Relaxed structures: In0.875Ga0.125As/AlAs0.25Sb0.75 on In0.625Al0.375As(001)

Each layer is strained to the substrate's lattice, and an alloy is one quasirandom cell.

Bulk AlAs0.25Sb0.75, strained in its (001) plane (16 Al, 4 As and 12 Sb atoms), relaxed in r2SCAN+rVV10:
32
Lattice="8.3835 0 0 0 8.3835 0 0 0 12.2855" pbc="T T T"
Al 0.005 4.079 0.68
Al 4.186 4.067 0.703
Al 0.095 0.108 0.776
Al 4.089 0.121 0.796
As 2.076 0.069 2.271
Sb 6.298 0.055 2.273
Sb 6.302 4.134 2.275
Sb 2.08 4.153 2.281
Al 2.088 6.406 3.691
Al 2 2.006 3.827
Al 6.289 6.29 3.786
Al 6.397 2.09 3.928
As 0.031 2.078 5.343
Sb 4.173 2.082 5.339
Sb 0.023 6.301 5.349
Sb 4.164 6.305 5.343
Al 0.003 0.117 6.842
Al 0.018 4.069 6.822
Al 4.192 0.018 6.94
Al 4.177 4.174 6.918
Sb 2.071 0.06 8.476
Sb 6.315 0.059 8.475
Sb 2.072 4.126 8.478
Sb 6.313 4.129 8.476
Al 2.079 6.286 9.957
Al 6.304 6.3 9.98
Al 2.095 2.091 10.162
Al 6.287 2.076 10.179
As 0.015 2.068 11.544
As 4.174 2.069 11.546
Sb 0.015 6.308 11.558
Sb 4.176 6.307 11.553

A superlattice of the two layers (24 Al, 30 As, 3 Ga, 21 In and 18 Sb atoms), relaxed in r2SCAN:
96
Lattice="8.3835 0 0 0 8.3835 0 0 0 36.8514" pbc="T T T"
In 0.036 4.122 0.64
In 0.008 0.066 0.685
Ga 4.155 4.187 0.737
In 4.189 8.376 0.792
As 6.216 4.18 2.119
As 2.168 4.167 2.198
As 2.067 0.024 2.298
As 6.322 0.016 2.273
In 6.275 2.137 3.787
In 2.085 6.264 3.781
In 6.299 6.25 3.75
In 2.11 2.119 3.857
As 4.202 6.284 5.316
As 8.374 6.273 5.343
As 4.224 2.101 5.401
As 8.354 2.112 5.384
In 4.22 4.225 6.922
In 8.356 4.212 6.937
In 4.219 8.351 6.919
In 8.353 8.364 6.935
As 2.101 4.194 8.436
As 2.109 0.001 8.461
As 6.283 4.293 8.536
As 6.27 8.281 8.559
In 2.123 2.117 10.008
In 6.269 2.111 10.001
In 2.116 6.271 10.006
Ga 6.271 6.269 10.007
As 8.283 6.282 11.423
As -0.001 2.099 11.523
As 4.294 6.194 11.507
As 4.202 2.199 11.607
Ga 4.23 4.22 13.021
In 8.35 4.22 13.04
In 4.215 8.363 13.012
In 8.36 8.353 13.022
As 2.203 4.229 14.443
As 6.182 4.208 14.547
As 2.101 8.356 14.537
As 6.282 8.376 14.595
In 2.119 2.125 16.02
In 6.261 2.098 16.122
In 2.135 6.266 16.094
In 6.25 6.295 16.158
As 0.037 2.096 17.634
As 4.149 2.079 17.69
As 0.029 6.295 17.659
As 4.162 6.308 17.762
Al 0.098 0.006 19.011
Al 0.015 4.193 18.952
Al 4.174 4.166 19.017
Al 4.083 0.03 19.097
As 2.058 0.026 20.544
Sb 6.314 0.02 20.535
Sb 2.067 4.181 20.579
Sb 6.313 4.168 20.55
Al 2.08 6.406 22.007
Al 1.992 1.995 22.071
Al 6.293 6.291 22.094
Al 6.404 2.087 22.16
As 0.027 2.074 23.598
Sb 4.176 2.077 23.58
Sb 4.164 6.305 23.639
Sb 0.019 6.299 23.655
Al 0 0.127 25.115
Al 0.017 4.055 25.095
Al 4.193 0.031 25.21
Al 4.176 4.158 25.186
Sb 2.07 0.064 26.744
Sb 6.314 0.065 26.745
Sb 6.312 4.124 26.746
Sb 2.069 4.119 26.751
Al 2.074 6.287 28.222
Al 6.308 6.302 28.244
Al 2.09 2.086 28.435
Al 6.29 2.075 28.45
As 0.013 2.059 29.823
As 4.175 2.067 29.802
Sb 0.013 6.316 29.835
Sb 4.177 6.307 29.81
Al 0.005 4.077 31.23
Al 4.187 4.062 31.237
Al 4.093 0.123 31.334
Al 0.088 0.109 31.36
As 2.101 0.079 32.827
Sb 6.271 0.062 32.849
Sb 2.089 4.146 32.815
Sb 6.296 4.122 32.813
Al 2.124 6.4 34.216
Al 6.253 6.27 34.328
Al 2.022 2.018 34.391
Al 6.381 2.106 34.505
As 0.04 2.072 35.85
Sb 0.03 6.31 35.793
Sb 4.17 2.155 35.949
Sb 4.154 6.223 35.914
